Computed properties of CsKTaBr4I2 (I-4m2)

This crystal was modelled from Rb2NbBr4I2 (Fmmm; itself a constructed crystal) by replacing Rb by Cs, then replacing Nb by Ta, then replacing 50% of the Cs by K in an ordered pattern.

r2SCAN: meta-GGA DFT (VASP), gave the structure
PBEsol: plane-wave DFT (VASP), relaxed for itself
PET-MAD-S 1.6: machine-learned potential, relaxed for itself

Computing times, on virtual CPUs of a shared Intel Xeon server
Method | k-points | One run
r2SCAN (VASP) | 5×5×5 | not given
r2SCAN (GPAW) | 5×5×5 | 8.8 min on 8 CPUs
PBEsol (VASP) | 5×5×5 | not given
MS2 (GPAW) | 5×5×5 | 11 min on 8 CPUs
TM (VASP) | 5×5×5 | not given
PET-MAD-S 1.6 | n/a | under 1 s on 1 CPU
One run is the wall time to compute the 9-atom cell from scratch, at fixed geometry with those k-points, plus any analysis of its bands, orbitals and charges, which differs between methods.

The formation energy's elemental references include the Br2 molecule and the I2 molecule. The density of states is a broadened average over interpolated bands, and can be 20% or more from the value at the Fermi level itself.

The crystal is tetragonal (I-4m2). Its primitive cell in JSON:
{"lattice_angstrom": [[0.0, 5.4672, 5.5825], [5.4672, 0.0, 5.5825], [5.4672, 5.4672, 0.0]], "species": ["Br", "Br", "Br", "Br", "K", "Cs", "Ta", "I", "I"], "fractional": [[0.7657, 0.2343, 0.2343], [0.2343, 0.7657, 0.7657], [0.2343, 0.7657, 0.2343], [0.7657, 0.2343, 0.7657], [0.25, 0.25, 0.25], [0.75, 0.75, 0.75], [0.0, 0.0, 0.0], [0.251, 0.251, 0.749], [0.749, 0.749, 0.251]]}

At 0 K, PBEsol finds a vibration that is very soft or unstable.

Formation energy (eV/atom): r2SCAN gives −1.470, PBEsol gives −1.320, PET-MAD-S 1.6 gives −1.480
Volume per atom (Å³): r2SCAN gives 37.08, PBEsol gives 34.98, PET-MAD-S 1.6 gives 36.56
Density of states within 0.4 eV of E_F (states/eV per atom): r2SCAN gives 0.74, PBEsol gives 0.71

It has no band gap in r2SCAN, and the states at the Fermi level are mainly Ta d. LDA in the program GPAW disagrees on the volume per atom, giving 32.36 Å³. The hybrid HSE06 in the program VASP has no result, as it failed a test of convergence.